Relaxed structures: Zn0.4375Mg0.5625S/Zn0.5625Mg0.4375S0.5625Se0.4375 on GaAs(001)

Each layer is strained to the substrate's lattice, and an alloy is one quasirandom cell.

A superlattice of the two layers (Mg26S36Se12Zn22), relaxed in r2SCAN:
96
Lattice="7.9917 0 0 0 7.9917 0 0 0 32.773" pbc="T T T"
Zn 0.024 0.038 0.671
Zn 0.025 3.955 0.688
Mg 3.965 4.001 0.74
Mg 3.968 7.986 0.688
S 1.933 0.041 2.037
S 6.064 4.004 2.003
S 6.052 7.981 1.961
S 1.917 3.949 2.081
Zn 1.964 1.974 3.365
Mg 6.035 1.978 3.354
Mg 1.945 6.009 3.4
Mg 6.036 6.011 3.379
S 3.942 1.996 4.641
S 0.061 1.938 4.736
S 3.995 5.994 4.713
S 7.983 6.045 4.825
Zn 0.021 0.026 6.092
Mg 3.971 0.024 6.069
Mg 0.02 3.966 6.096
Mg 3.968 3.972 6.074
S 6.049 0.056 7.374
S 5.992 3.937 7.427
S 1.936 7.991 7.441
S 1.992 3.998 7.496
Zn 1.968 1.98 8.719
Zn 6.023 1.978 8.704
Zn 1.97 6.012 8.739
Mg 6.031 6.006 8.723
S 3.999 1.973 9.917
S 7.988 1.991 10.021
S 3.945 6.017 9.994
S 0.064 6.001 10.099
Zn 0.021 0.03 11.339
Zn 0.021 3.967 11.321
Mg 3.981 3.967 11.289
Mg 3.983 0.031 11.351
S 6.061 0.014 12.645
S 1.951 3.92 12.643
S 6.044 3.989 12.601
S 1.935 0.075 12.687
Zn 1.966 2.014 14.007
Mg 6.042 2.02 14.025
Mg 1.965 5.975 13.954
Mg 6.027 5.979 13.995
S 3.934 2 15.304
S 3.976 6.002 15.307
S 0.082 2.054 15.404
S 0.024 5.946 15.391
Mg 3.917 0 16.712
Zn 0.08 4.017 16.711
Mg 3.918 4.008 16.695
Mg 0.083 7.976 16.728
S 1.941 4.038 18.122
Se 6.054 4.004 18.091
S 2 7.953 18.209
Se 5.996 7.977 18.164
Mg 1.923 2.028 19.531
Zn 1.974 5.964 19.465
Zn 6.02 5.968 19.536
Mg 6.07 2.016 19.666
Se 3.985 5.918 20.889
Se 3.959 2.05 21.027
Se 0.017 5.984 20.955
S 0.042 2.013 21.074
Zn 0.058 0.036 22.333
Zn 0.012 3.966 22.376
Zn 4.014 4.025 22.433
Mg 3.937 7.94 22.41
S 1.988 4.047 23.649
S 6.024 3.981 23.699
S 1.912 7.95 23.738
Se 6.079 0.014 23.772
Mg 1.977 2.036 25.028
Zn 6.08 5.905 25.04
Zn 1.911 5.963 24.968
Zn 6.02 2.085 25.114
Se 3.972 5.985 26.302
S 4.023 2.017 26.37
S 7.969 2.076 26.432
S 0.026 5.905 26.355
Zn 0.047 4.022 27.74
Mg 0.038 7.956 27.691
Mg 3.949 0.042 27.791
Mg 3.931 3.966 27.813
S 1.905 4.029 29.171
Se 6.071 4.027 29.185
S 1.954 7.955 29.188
Se 6.029 7.955 29.225
Zn 1.952 5.984 30.484
Mg 1.87 1.998 30.557
Zn 6.024 5.976 30.637
Mg 6.091 2.005 30.706
Se 3.945 5.974 31.923
Se 3.943 2.016 31.99
Se 0.04 5.988 32.047
S 0.031 2.002 32.154
